HfNb3Se6 (R-3)

This crystal was built from HfNb3O6 (R-3; itself a constructed crystal) by replacing O by Se.

How was it computed?
We optimised the atoms and lattice with plane-wave HSE06 in our DFT code, keeping the symmetry. For comparison we relaxed it with r2SCAN (our DFT code) and the machine-learned potential MACE-MPA-0.

Computing times, on virtual CPUs of a shared AMD EPYC server
Method | k-points | One run
HSE06 (our DFT code) | 3×3×3 | 53 s on 6 CPUs
HSE06 (VASP) | 3×3×3 | not given
r2SCAN (our DFT code) | 3×3×3 | 50 s on 2 CPUs
LAK (VASP) | 3×3×3 | not given
mTASK (VASP) | 3×3×3 | not given
DD-r2SCANH (VASP) | 2×2×2 | not given
MACE-MPA-0 | n/a | under 1 s on 1 CPU
One run is the wall time to compute the 20-atom cell from scratch, at fixed geometry with those k-points, plus any analysis of its bands, orbitals and charges, which differs between methods. One run of DD-r2SCANH (VASP) leaves out the run for its permittivity.

Where are the atoms?
data_HfNb3Se6
_symmetry_space_group_name_H-M 'R-3'
_symmetry_Int_Tables_number 148
_cell_length_a 9.642
_cell_length_b 9.642
_cell_length_c 17.774
_cell_angle_alpha 90
_cell_angle_beta 90
_cell_angle_gamma 120
loop_
_atom_site_label
_atom_site_fract_x
_atom_site_fract_y
_atom_site_fract_z
Se1 0.2918 0.4245 0.0005
Se2 0.056 0.2455 0.1645
Nb1 0.0376 0.1976 0.4317
Hf1 0 0 0.25

Hf has 6 Se at 2.63 Å.

What is known of its stability?
At 0 K, PBEsol in our DFT code finds no imaginary vibration at the zone centre.

What does the calculation predict?
Property | Method and value
Band gap (eV) | HSE06 gives 1.07, r2SCAN gives 0.70
Formation energy (eV/atom) | HSE06 gives −1.024, r2SCAN gives −1.028, MACE-MPA-0 gives −0.818
Volume per atom (Å³) | HSE06 gives 23.85, r2SCAN gives 24.18, MACE-MPA-0 gives 24.48
Bulk modulus (GPa) | MACE-MPA-0 gives 45
Harmonic-mean electron mass (m_e) | r2SCAN gives 1.106
Harmonic-mean hole mass (m_e) | r2SCAN gives 3.52

In HSE06 the gap is indirect; the conduction edge is mainly Nb d, Se p and Hf d. PBEsol in our DFT code disagrees on the harmonic-mean hole mass, giving 1.28 m_e. LDA in the program VASP disagrees on the band gap, giving 0.34 eV.